Monoclinic ScHfAu4 from first principles

The starting structure is a guess, made by putting other elements into another crystal's structure, and relaxing or resizing it with learned potentials.

VASP relaxed the cell in r2SCAN, with PBE PAW potentials (Sc_sv, Hf_pv, Au), a 450 eV cutoff, Gaussian smearing of 0.1 eV. A copy was also relaxed with the machine-learned potential PET-OMat-S.

Computing times, on virtual CPUs of a shared Intel Xeon server
Method | k-points | One run
r2SCAN (VASP) | 11×11×6 | not given
r2SCAN (GPAW) | 11×11×6 | 9.1 min on 8 CPUs
r2SCAN-L (VASP) | 11×11×6 | not given
PET-OMat-S | n/a | under 1 s on 1 CPU
One run is the wall time to compute the 6-atom cell from scratch, at fixed geometry with those k-points, plus any analysis of its bands, orbitals and charges, which differs between methods.

The density of states is a broadened average over interpolated bands, and can be 20% or more from the value at the Fermi level itself. The k-mesh alone can make changes of about 3% in the density of states, so its trend here is hardly resolved.

The crystal is monoclinic, C2/m (No. 12), with a = 9.400 Å, b = 3.562 Å, c = 7.077 Å, β = 112.1°. Its sites are Sc 2a (0, 0, 0); Hf 2c (0, 0, 1/2); Au 4i (0.334, 0, 0.171), 4i (0.664, 0, 0.336).

At 0 K, PET-OMat-S finds no imaginary vibration in a supercell of 48 atoms.

Method | Formation energy (eV/atom) | Volume per atom (Å³) | Bulk modulus (GPa) | Density of states at E_F (states/eV per atom)
r2SCAN | −0.782 | 18.29 | n/a | 0.20
PET-OMat-S | −0.741 | 18.66 | 135 | n/a

It has no band gap in r2SCAN, and the states at the Fermi level are mainly Hf d, Sc d and Au p.